Relaxed structures: Ibam V6Si5(010) on Pnma Ca2Ge(001)

1 cell of V6Si5(010) on 1 of Ca2Ge(001), with [001] along [010]; the film is strained by +2.4% and +0.6% in the plane and −0.8% along its normal. The learned potential PET-MAD placed the film on the substrate, for up to three pairs of terminations. DFT then relaxed up to 6 Å on each side of the interface, with the rest of the substrate held and the rest of the film rigid, and the same atoms of each slab alone.

The interface (20 Ca, 10 Ge, 20 Si and 24 V atoms), relaxed in r2SCAN+rVV10:
74
Lattice="4.8228 0 0 0 7.6155 0 0 0 50.4" pbc="T T F"
Ca 3.617 3.532 6.6
Ge 1.203 1.95 7.259
Ca 1.197 6.615 7.258
Ca 3.615 1.082 8.761
Ge 3.609 5.694 8.883
Ca 1.204 3.701 9.65
Ca 1.208 7.516 10.929
Ge 3.617 1.931 11.609
Ca 3.617 4.983 11.849
Ca 1.206 2.633 13.223
Ge 1.206 5.685 13.463
Ca 3.617 0.141 14.141
Ca 3.617 3.948 15.431
Ge 1.206 1.877 16.108
Ca 1.206 6.441 16.349
Ca 3.617 1.175 17.722
Ge 3.617 5.738 17.963
Ca 1.206 3.667 18.64
Ca 1.206 7.475 19.93
Ge 3.617 1.931 20.607
Ca 3.617 4.983 20.848
Ca 1.206 2.633 22.221
Ge 1.206 5.685 22.462
Ca 3.611 0.155 23.114
Ca 3.628 3.827 24.434
Ge 1.278 1.786 25.039
Ca 1.207 6.422 25.387
Ca 3.725 0.993 26.836
Ge 3.538 5.557 26.974
Ca 1.32 3.641 27.546
Si 3.754 4.17 29.025
Si 2.02 1.244 29.366
Si 0.359 7.091 29.39
V 2.764 6.374 29.496
V 4.428 1.929 29.694
V 2.409 3.278 30.943
V 0.138 5.103 30.957
V 3.666 0.381 31.456
V 1.245 0.386 31.605
Si 0.038 2.639 31.928
Si 2.496 5.758 31.859
Si 2.478 1.916 33.076
Si 0.038 6.474 33.073
V 1.27 4.203 33.425
V 3.67 4.205 33.421
V 0.056 1.248 34.168
V 2.451 7.134 34.176
V 2.47 2.323 35.406
Si 0.061 3.508 35.408
Si 2.466 4.886 35.41
V 0.058 6.072 35.406
Si 1.264 0.389 36.416
Si 3.675 0.39 36.413
V 0.058 2.322 37.422
Si 2.471 3.506 37.422
Si 0.057 4.887 37.419
V 2.47 6.072 37.425
V 2.471 1.244 38.652
V 0.058 7.148 38.653
V 1.264 4.197 39.4
V 3.675 4.199 39.399
Si 0.041 1.907 39.759
Si 2.487 6.487 39.761
Si 2.458 2.623 40.897
Si 0.07 5.772 40.895
V 1.264 0.39 41.309
V 3.676 0.389 41.429
V 4.821 3.286 41.87
V 2.534 5.11 41.869
V 2.613 2.221 43.232
V 4.726 6.164 43.228
Si 0.232 1.251 43.403
Si 2.285 7.145 43.404
Si 1.267 4.199 43.839

The strained slab of Ibam V6Si5(010) alone (20 Si and 24 V atoms), relaxed in r2SCAN+rVV10:
44
Lattice="4.8228 0 0 0 7.6155 0 0 0 28" pbc="T T F"
Si 3.666 4.21 6.574
Si 2.098 1.262 6.983
Si 0.414 7.16 6.983
V 4.478 2.003 7.178
V 2.857 6.418 7.177
V 2.397 3.278 8.535
V 0.111 5.144 8.535
V 3.666 0.403 9.024
V 1.255 0.403 9.221
Si 0.009 2.659 9.469
Si 2.5 5.763 9.469
Si 2.487 1.931 10.661
Si 0.022 6.49 10.661
V 1.254 4.211 10.998
V 3.666 4.212 10.994
V 0.061 1.276 11.754
V 2.448 7.145 11.754
V 2.46 2.337 12.989
Si 0.051 3.522 12.991
Si 2.457 4.9 12.993
V 0.048 6.086 12.989
Si 1.254 0.402 14
Si 3.665 0.403 13.996
V 0.048 2.336 15.005
Si 2.461 3.52 15.005
Si 0.047 4.901 15.002
V 2.461 6.086 15.008
V 2.461 1.258 16.235
V 0.048 7.162 16.236
V 1.255 4.21 16.984
V 3.665 4.212 16.982
Si 0.031 1.92 17.342
Si 2.477 6.501 17.344
Si 2.449 2.636 18.48
Si 0.061 5.785 18.478
V 1.254 0.403 18.893
V 3.666 0.402 19.012
V 4.812 3.3 19.453
V 2.525 5.123 19.453
V 2.603 2.235 20.815
V 4.716 6.178 20.812
Si 0.222 1.265 20.987
Si 2.275 7.159 20.987
Si 1.257 4.212 21.423

The interface (20 Ca, 10 Ge, 20 Si and 24 V atoms), relaxed in r2SCAN+rVV10:
74
Lattice="4.8228 0 0 0 7.6155 0 0 0 50.4" pbc="T T F"
Ca 3.617 3.532 6.644
Ge 1.203 1.95 7.302
Ca 1.197 6.615 7.302
Ca 3.615 1.082 8.804
Ge 3.609 5.694 8.927
Ca 1.204 3.701 9.694
Ca 1.208 7.516 10.973
Ge 3.617 1.931 11.652
Ca 3.617 4.983 11.893
Ca 1.206 2.633 13.266
Ge 1.206 5.685 13.507
Ca 3.617 0.141 14.184
Ca 3.617 3.948 15.474
Ge 1.206 1.877 16.151
Ca 1.206 6.441 16.392
Ca 3.617 1.175 17.766
Ge 3.617 5.738 18.006
Ca 1.206 3.667 18.684
Ca 1.206 7.475 19.974
Ge 3.617 1.931 20.651
Ca 3.617 4.983 20.892
Ca 1.206 2.633 22.265
Ge 1.206 5.685 22.506
Ca 3.631 0.125 23.154
Ca 3.643 3.889 24.444
Ge 1.25 1.856 25.11
Ca 1.256 6.426 25.441
Ca 3.657 1.069 26.706
Ge 3.692 5.516 26.933
Ca 1.248 3.824 27.899
Si 4.764 1.023 29.34
V 3.935 6.188 29.306
Si 1.564 6.778 29.322
V 2.38 1.475 29.634
V 4.278 2.985 30.874
V 1.886 4.835 30.927
V 3.082 0.095 31.4
V 0.701 0.092 31.521
Si 4.29 5.46 31.711
Si 1.893 2.373 31.803
Si 4.299 1.633 32.998
Si 1.919 6.207 33.011
V 0.691 3.933 33.32
V 3.113 3.928 33.318
V 1.898 0.99 34.087
V 4.314 6.839 34.094
V 4.312 2.042 35.323
Si 1.903 3.227 35.325
Si 4.309 4.605 35.328
V 1.9 5.791 35.323
Si 0.695 0.108 36.33
Si 3.106 0.107 36.334
V 1.9 2.041 37.339
Si 4.313 3.225 37.339
Si 1.899 4.606 37.337
V 4.312 5.791 37.342
V 4.313 0.963 38.569
V 1.9 6.867 38.57
V 0.694 3.918 39.318
V 3.107 3.917 39.317
Si 1.901 1.628 39.669
Si 4.314 6.203 39.672
Si 4.312 2.343 40.81
Si 1.9 5.489 40.811
V 0.695 0.11 41.256
V 3.107 0.108 41.257
V 1.903 2.936 41.811
V 4.315 4.894 41.813
V 4.308 1.914 43.168
V 1.898 5.912 43.169
Si 1.897 0.896 43.33
Si 4.309 6.933 43.329
Si 0.694 3.91 43.824
Si 3.104 3.915 43.826

The strained slab of Ibam V6Si5(010) alone (20 Si and 24 V atoms), relaxed in r2SCAN+rVV10:
44
Lattice="4.8228 0 0 0 7.6155 0 0 0 28" pbc="T T F"
Si 4.746 1.033 6.718
Si 1.564 6.808 6.719
V 2.37 1.568 6.993
V 3.941 6.273 6.993
V 4.325 2.983 8.324
V 1.985 4.857 8.324
V 3.155 0.113 8.771
V 0.744 0.113 8.954
Si 1.949 2.381 9.205
Si 4.361 5.46 9.205
Si 4.339 1.629 10.43
Si 1.971 6.212 10.43
V 3.155 3.92 10.739
V 0.743 3.921 10.755
V 1.94 0.981 11.528
V 4.37 6.859 11.528
V 4.361 2.046 12.751
Si 1.952 3.231 12.753
Si 4.357 4.609 12.755
V 1.949 5.795 12.751
Si 0.744 0.112 13.758
Si 3.155 0.111 13.761
V 1.949 2.045 14.767
Si 4.362 3.229 14.767
Si 1.948 4.61 14.764
V 4.361 5.795 14.77
V 4.362 0.967 15.997
V 1.949 6.871 15.998
V 0.743 3.922 16.746
V 3.156 3.921 16.745
Si 1.949 1.632 17.097
Si 4.362 6.207 17.1
Si 4.361 2.347 18.238
Si 1.949 5.493 18.238
V 0.744 0.114 18.684
V 3.156 0.112 18.685
V 1.952 2.94 19.238
V 4.364 4.898 19.24
V 4.357 1.918 20.596
V 1.947 5.916 20.597
Si 1.946 0.9 20.757
Si 4.357 6.937 20.757
Si 0.743 3.914 21.252
Si 3.153 3.919 21.254

The interface (20 Ca, 10 Ge, 20 Si and 24 V atoms), relaxed in r2SCAN+rVV10:
74
Lattice="4.8228 0 0 0 7.6155 0 0 0 50.4" pbc="T T F"
Ca 3.617 3.532 6.679
Ge 1.203 1.95 7.337
Ca 1.197 6.615 7.337
Ca 3.615 1.082 8.839
Ge 3.609 5.694 8.962
Ca 1.204 3.701 9.729
Ca 1.208 7.516 11.008
Ge 3.617 1.931 11.687
Ca 3.617 4.983 11.928
Ca 1.206 2.633 13.301
Ge 1.206 5.685 13.542
Ca 3.617 0.141 14.219
Ca 3.617 3.948 15.509
Ge 1.206 1.877 16.186
Ca 1.206 6.441 16.427
Ca 3.617 1.175 17.801
Ge 3.617 5.738 18.041
Ca 1.206 3.667 18.719
Ca 1.206 7.475 20.009
Ge 3.617 1.931 20.686
Ca 3.617 4.983 20.927
Ca 1.206 2.633 22.3
Ge 1.206 5.685 22.541
Ca 3.617 0.159 23.201
Ca 3.616 3.851 24.447
Ge 1.204 1.791 25.1
Ca 1.204 6.533 25.476
Ca 3.614 1.004 27.05
Ge 3.615 5.482 26.991
Ca 1.204 3.751 27.306
Si 2.394 6.379 29.103
Si 4.819 6.38 29.105
Si 3.604 1.846 29.762
V 1.196 0.735 29.898
Si 1.193 3.2 29.896
V 3.606 4.352 29.905
V 1.195 5.349 31.151
V 3.605 7.316 31.155
V 2.413 2.506 31.887
V 4.797 2.505 31.887
Si 1.194 0.257 32.247
Si 3.606 4.771 32.25
Si 3.606 0.97 33.404
Si 1.193 4.052 33.393
V 2.398 6.32 33.751
V 4.813 6.32 33.75
V 1.193 1.656 34.508
V 3.606 3.366 34.505
V 3.605 0.579 35.734
V 1.194 4.446 35.735
Si 3.608 5.63 35.737
Si 1.191 7.008 35.739
Si 2.399 2.512 36.742
Si 4.811 2.511 36.745
Si 3.604 7.01 37.748
V 1.194 0.579 37.754
V 3.605 4.445 37.751
Si 1.195 5.629 37.751
V 3.593 1.65 38.944
V 1.211 3.372 38.942
V 2.399 6.32 39.738
V 4.812 6.32 39.743
Si 1.171 0.992 40.074
Si 3.633 4.031 40.07
Si 3.606 0.252 41.255
Si 1.192 4.77 41.256
V 2.402 2.514 41.567
V 4.813 2.511 41.793
V 3.629 5.381 42.171
V 1.172 7.256 42.17
V 3.971 0.926 43.503
V 0.831 4.09 43.504
Si 1.54 1.59 43.753
Si 3.264 3.43 43.756

The strained slab of Ibam V6Si5(010) alone (20 Si and 24 V atoms), relaxed in r2SCAN+rVV10:
44
Lattice="4.8228 0 0 0 7.6155 0 0 0 28" pbc="T T F"
Si 2.398 6.351 6.684
Si 4.81 6.351 6.754
Si 3.744 1.72 7.184
Si 1.052 3.365 7.184
V 1.26 0.752 7.416
V 3.536 4.335 7.417
V 1.203 5.382 8.734
V 3.595 7.318 8.736
V 2.398 2.543 9.252
V 4.81 2.543 9.329
Si 1.192 0.293 9.761
Si 3.605 4.792 9.761
Si 3.592 1.027 10.884
Si 1.205 4.059 10.885
V 2.399 6.351 11.267
V 4.81 6.351 11.267
V 1.192 1.687 12.007
V 3.605 3.397 12.005
V 3.604 0.61 13.234
V 1.193 4.476 13.234
Si 3.607 5.662 13.236
Si 1.19 7.039 13.239
Si 2.399 2.543 14.241
Si 4.81 2.542 14.245
Si 3.603 7.041 15.248
V 1.194 0.61 15.253
V 3.604 4.476 15.25
Si 1.194 5.66 15.25
V 3.592 1.681 16.443
V 1.21 3.403 16.441
V 2.398 6.351 17.238
V 4.811 6.351 17.242
Si 1.17 1.023 17.573
Si 3.633 4.062 17.57
Si 3.606 0.283 18.755
Si 1.191 4.801 18.756
V 2.402 2.545 19.066
V 4.812 2.542 19.292
V 3.628 5.412 19.67
V 1.171 7.287 19.67
V 3.97 0.957 21.003
V 0.83 4.121 21.004
Si 1.539 1.621 21.253
Si 3.263 3.461 21.256
